Relaxed structures from a DFT study of these cases:
- C in place of one Al atom in the top plane of the Al/Sc-terminated Al3Sc(111) surface
- C in place of one Al atom 2.5 Å below the Al/Sc-terminated Al3Sc(111) surface
- C in place of one Al atom 4.9 Å below the Al/Sc-terminated Al3Sc(111) surface

They can include metastable forms, forms that only their symmetry keeps from distorting, and reference structures, such as a clean host or a free molecule. Many lattices were held, and may come from another functional. Learned potentials proposed many of the starting structures, and made any amorphous part.

A slab (53 Al, 1 C and 18 Sc atoms), relaxed in rev-vdW-DF2 with the first 24 atoms held:
72
Lattice="10.0212 0 0 -5.0106 8.6786 0 0 0 25.3" pbc="T T F"
Sc 3.34 0 5.5
Al 8.351 0 5.5
Al 0.835 1.446 5.5
Al 5.846 1.446 5.5
Sc -1.67 2.893 5.5
Al 3.34 2.893 5.5
Al 0.835 4.339 5.5
Al 5.846 4.339 5.5
Al -1.67 5.786 5.5
Sc 3.34 5.786 5.5
Al -4.176 7.232 5.5
Al 0.835 7.232 5.5
Al 1.67 0 7.862
Sc 6.681 0 7.862
Al -0.835 1.446 7.862
Al 4.176 1.446 7.862
Sc 1.67 2.893 7.862
Al 6.681 2.893 7.862
Al -0.835 4.339 7.862
Al 4.175 4.339 7.862
Sc -3.34 5.786 7.862
Al 1.67 5.786 7.862
Al -0.835 7.232 7.862
Al 4.175 7.232 7.862
Sc 0.009 0.005 10.235
Al 5.018 0.005 10.239
Al 2.508 1.455 10.239
Al 7.523 1.459 10.239
Sc 5.009 2.899 10.233
Al 2.505 4.348 10.232
Sc -0.004 5.789 10.238
Al 5.023 5.789 10.246
Al -2.505 7.232 10.239
Al 2.506 7.24 10.235
Al 0.006 2.895 10.251
Al 7.509 4.345 10.254
Sc 3.35 0.003 12.625
Al 8.367 0.008 12.579
Al 0.844 1.441 12.625
Al 5.844 1.454 12.578
Al 3.354 2.91 12.604
Al 0.835 4.341 12.596
Al 5.819 4.324 12.64
Al -1.696 5.782 12.604
Sc 3.335 5.803 12.617
Al -4.171 7.233 12.613
Al 0.824 7.218 12.59
Sc 8.343 2.896 12.668
Sc 1.681 2.924 14.929
Sc 1.702 8.675 14.918
Al -0.794 1.468 15.006
Al 4.132 1.5 14.992
Al -0.827 4.356 15.035
Al 4.135 4.405 15.035
Al 1.704 5.785 15.003
Sc 6.664 5.78 14.965
Al -0.871 7.234 14.991
Al 4.178 7.241 15.025
Al 1.723 0.019 15.064
Al 6.771 2.884 15.166
C 5.756 1.484 16.203
Sc 9.971 0.055 17.327
Sc 0.005 5.856 17.298
Al 5.085 0.004 17.387
Al -0.026 2.97 17.444
Sc 4.979 2.985 17.443
Al 2.512 7.121 17.43
Al 2.458 4.398 17.497
Al 4.966 5.873 17.505
Al -2.506 7.335 17.524
Al 2.429 1.482 17.565
Al -2.477 4.514 17.571

A slab (53 Al, 1 C and 18 Sc atoms), relaxed in rev-vdW-DF2 with the first 24 atoms held:
72
Lattice="10.0212 0 0 -5.0106 8.6786 0 0 0 25.3" pbc="T T F"
Sc 3.34 0 5.5
Al 8.351 0 5.5
Al 0.835 1.446 5.5
Al 5.846 1.446 5.5
Sc -1.67 2.893 5.5
Al 3.34 2.893 5.5
Al 0.835 4.339 5.5
Al 5.846 4.339 5.5
Al -1.67 5.786 5.5
Sc 3.34 5.786 5.5
Al -4.176 7.232 5.5
Al 0.835 7.232 5.5
Al 1.67 0 7.862
Sc 6.681 0 7.862
Al -0.835 1.446 7.862
Al 4.176 1.446 7.862
Sc 1.67 2.893 7.862
Al 6.681 2.893 7.862
Al -0.835 4.339 7.862
Al 4.175 4.339 7.862
Sc -3.34 5.786 7.862
Al 1.67 5.786 7.862
Al -0.835 7.232 7.862
Al 4.175 7.232 7.862
Sc 0.001 0.004 10.24
Al 5.019 0.009 10.237
Al 7.515 1.442 10.232
Al 2.508 1.455 10.234
Al 0.002 2.894 10.229
Sc 5.025 2.904 10.239
Al 2.505 4.343 10.247
Al -2.505 4.352 10.244
Sc -0.002 5.792 10.231
Al 5.011 5.79 10.249
Al 2.505 7.236 10.247
Al -2.508 7.231 10.251
Sc 3.336 0.025 12.615
Al 5.856 1.446 12.611
Al 0.823 1.461 12.594
Sc -1.667 2.889 12.603
Al 3.371 2.901 12.586
Al 0.821 4.342 12.585
Al 5.881 4.352 12.635
Al -4.171 7.228 12.62
Al 0.822 7.251 12.599
Al 3.326 8.66 12.608
Al -1.624 5.78 12.657
Sc 3.331 5.775 12.66
Al 9.177 1.44 14.946
Sc 1.695 2.893 14.913
Al 1.695 0.006 14.995
Al 4.191 1.431 15.031
Al 4.222 4.367 14.988
Sc -3.303 5.797 14.982
Al 1.564 5.768 15.014
Al -0.863 7.307 15.033
Sc 1.66 8.662 14.973
Al 6.794 2.919 15.052
Al 4.134 7.188 15.076
C 0.989 4.39 16.385
Al -0.086 2.936 17.242
Sc 0.017 0.099 17.273
Sc 5.038 2.941 17.285
Sc -0.023 5.9 17.425
Al 4.957 0.101 17.507
Al 2.534 1.497 17.538
Al 2.662 4.355 17.495
Al 5.011 5.874 17.499
Al -2.501 7.355 17.477
Al 7.498 1.507 17.572
Al 7.437 4.379 17.619
Al 2.571 7.354 17.609

A slab (53 Al, 1 C and 18 Sc atoms), relaxed in rev-vdW-DF2 with the first 24 atoms held:
72
Lattice="10.0212 0 0 -5.0106 8.6786 0 0 0 25.3" pbc="T T F"
Sc 3.34 0 5.5
Al 8.351 0 5.5
Al 0.835 1.446 5.5
Al 5.846 1.446 5.5
Sc -1.67 2.893 5.5
Al 3.34 2.893 5.5
Al 0.835 4.339 5.5
Al 5.846 4.339 5.5
Al -1.67 5.786 5.5
Sc 3.34 5.786 5.5
Al -4.176 7.232 5.5
Al 0.835 7.232 5.5
Al 1.67 0 7.862
Sc 6.681 0 7.862
Al -0.835 1.446 7.862
Al 4.176 1.446 7.862
Sc 1.67 2.893 7.862
Al 6.681 2.893 7.862
Al -0.835 4.339 7.862
Al 4.175 4.339 7.862
Sc -3.34 5.786 7.862
Al 1.67 5.786 7.862
Al -0.835 7.232 7.862
Al 4.175 7.232 7.862
Sc 0 0.019 10.244
Al 7.511 1.437 10.207
Al 2.507 1.452 10.244
Al 0.023 2.896 10.214
Sc 5.019 2.894 10.248
Al -2.508 4.346 10.21
Al 2.503 7.241 10.243
Al -0.005 8.67 10.244
Al 2.515 4.344 10.253
Sc -0.011 5.781 10.272
Al 5.036 5.798 10.253
Al -2.524 7.215 10.269
Al 5.836 1.426 12.59
Al 0.838 1.461 12.639
Al 3.359 2.907 12.645
Sc 8.366 2.865 12.575
Al 0.871 4.338 12.606
Al 5.8 4.364 12.615
Sc 3.346 5.805 12.622
Al 0.848 7.249 12.633
Al -4.193 7.268 12.621
Sc -1.676 8.677 12.635
Al 3.343 8.669 12.603
Al -1.603 5.763 12.749
C 7.433 4.378 13.797
Al 1.693 0.069 15.025
Sc 6.684 0.083 14.959
Al -0.815 1.442 15.008
Al 4.169 1.492 14.996
Sc 1.635 2.944 14.989
Al 4.101 4.412 15.046
Al 1.637 5.826 14.987
Al 4.11 7.254 15.028
Al 6.886 2.992 15.124
Sc -3.383 5.871 15.094
Al -0.848 7.359 15.069
Sc 5.009 2.942 17.282
Sc -0.045 5.779 17.271
Sc 5.015 8.667 17.306
Al 4.971 0.046 17.487
Al 2.501 1.455 17.49
Al -0.081 2.868 17.455
Al 2.474 4.4 17.468
Al 2.508 7.227 17.487
Al 7.509 1.47 17.593
Al 4.942 5.795 17.604
Al -2.466 7.285 17.571
Al 7.465 4.341 17.688

A slab (53 Al, 1 C and 18 Sc atoms), relaxed in rev-vdW-DF2 with the first 24 atoms held:
72
Lattice="10.0212 0 0 -5.0106 8.6786 0 0 0 25.3" pbc="T T F"
Sc 3.34 0 5.5
Al 8.351 0 5.5
Al 0.835 1.446 5.5
Al 5.846 1.446 5.5
Sc -1.67 2.893 5.5
Al 3.34 2.893 5.5
Al 0.835 4.339 5.5
Al 5.846 4.339 5.5
Al -1.67 5.786 5.5
Sc 3.34 5.786 5.5
Al -4.176 7.232 5.5
Al 0.835 7.232 5.5
Al 1.67 0 7.862
Sc 6.681 0 7.862
Al -0.835 1.446 7.862
Al 4.176 1.446 7.862
Sc 1.67 2.893 7.862
Al 6.681 2.893 7.862
Al -0.835 4.339 7.862
Al 4.175 4.339 7.862
Sc -3.34 5.786 7.862
Al 1.67 5.786 7.862
Al -0.835 7.232 7.862
Al 4.175 7.232 7.862
Al 5.016 0.004 10.244
Al 2.493 1.434 10.245
Al 0 2.892 10.248
Sc 5.002 2.889 10.23
Al 2.521 4.337 10.235
Sc 0.019 5.785 10.233
Al 5.004 5.774 10.211
Al -2.491 7.22 10.231
Al 2.493 7.257 10.216
Al 7.508 1.478 10.254
Al 7.481 4.374 10.296
Sc 5.004 8.664 10.264
Al 8.336 0.041 12.597
Al 0.835 1.413 12.648
Al 5.833 1.521 12.625
Sc -1.658 2.904 12.632
Al 3.336 2.885 12.569
Al 0.827 4.338 12.595
Al -1.635 5.782 12.63
Sc 3.299 5.817 12.592
Al 5.885 7.113 12.602
Al 0.806 7.26 12.608
Sc -1.681 8.667 12.633
C 5.015 5.89 13.906
Sc 6.711 0.022 14.935
Sc 1.728 2.938 14.924
Al 4.274 4.338 14.913
Al 4.206 1.438 15.023
Al -0.787 1.471 15.018
Al -0.804 4.335 15.012
Al 1.686 5.817 15.013
Al -0.784 7.285 15.026
Al 1.768 0.065 15.087
Al 6.804 2.886 15.066
Sc -3.255 5.819 15.114
Al 4.166 7.271 15.107
Sc 5.07 2.959 17.277
Sc 0.023 5.823 17.299
Sc 0.062 0.043 17.356
Al 5.041 0.043 17.492
Al 2.562 1.5 17.502
Al 7.566 1.496 17.51
Al 0.046 2.942 17.504
Al 2.588 4.42 17.458
Al 2.567 7.262 17.497
Al -2.427 4.324 17.614
Al -2.439 7.316 17.638
Al 5.038 5.84 17.652

A slab (53 Al, 1 C and 18 Sc atoms), relaxed in rev-vdW-DF2 with the first 24 atoms held:
72
Lattice="10.0212 0 0 -5.0106 8.6786 0 0 0 25.3" pbc="T T F"
Sc 3.34 0 5.5
Al 8.351 0 5.5
Al 0.835 1.446 5.5
Al 5.846 1.446 5.5
Sc -1.67 2.893 5.5
Al 3.34 2.893 5.5
Al 0.835 4.339 5.5
Al 5.846 4.339 5.5
Al -1.67 5.786 5.5
Sc 3.34 5.786 5.5
Al -4.176 7.232 5.5
Al 0.835 7.232 5.5
Al 1.67 0 7.862
Sc 6.681 0 7.862
Al -0.835 1.446 7.862
Al 4.176 1.446 7.862
Sc 1.67 2.893 7.862
Al 6.681 2.893 7.862
Al -0.835 4.339 7.862
Al 4.175 4.339 7.862
Sc -3.34 5.786 7.862
Al 1.67 5.786 7.862
Al -0.835 7.232 7.862
Al 4.175 7.232 7.862
Al 2.483 1.433 10.223
Sc 5.031 2.859 10.217
Al -2.47 4.344 10.237
Al 2.454 4.361 10.222
Sc 0.004 5.808 10.25
Al 2.484 7.278 10.239
Al 0.016 8.671 10.247
Al 7.522 1.461 10.267
Al 0.014 2.904 10.264
Al -2.489 7.251 10.254
Sc 5.006 8.666 10.258
Al 5.09 5.754 10.357
C 4.096 4.374 11.396
Sc 3.346 0.087 12.628
Al 8.358 0.071 12.633
Al 0.84 1.511 12.605
Al 5.871 1.457 12.629
Sc -1.688 2.946 12.635
Al 0.78 4.396 12.641
Al -1.744 5.823 12.612
Al 0.79 7.289 12.636
Al 3.473 2.988 12.679
Sc 3.285 5.879 12.683
Al -4.17 7.312 12.674
Sc 1.674 2.964 14.938
Sc 6.695 0.035 14.975
Al 1.7 0.083 15.03
Al -0.852 1.535 15.027
Al 6.666 2.949 15.013
Al -0.883 4.374 15.03
Sc -3.342 5.859 15.014
Al -0.852 7.32 15.038
Al 4.175 1.476 15.076
Al 4.146 4.44 15.111
Al 1.665 5.842 15.073
Al 4.176 7.26 15.053
Sc 0.001 0.062 17.314
Sc -0.023 5.84 17.331
Sc 5.017 2.949 17.351
Al 4.997 0.046 17.54
Al 2.51 1.501 17.525
Al 7.524 1.522 17.53
Al -0.018 2.959 17.513
Al -2.491 4.377 17.532
Al 2.515 7.271 17.527
Al 2.515 4.405 17.568
Al 4.987 5.853 17.557
Al -2.492 7.331 17.556
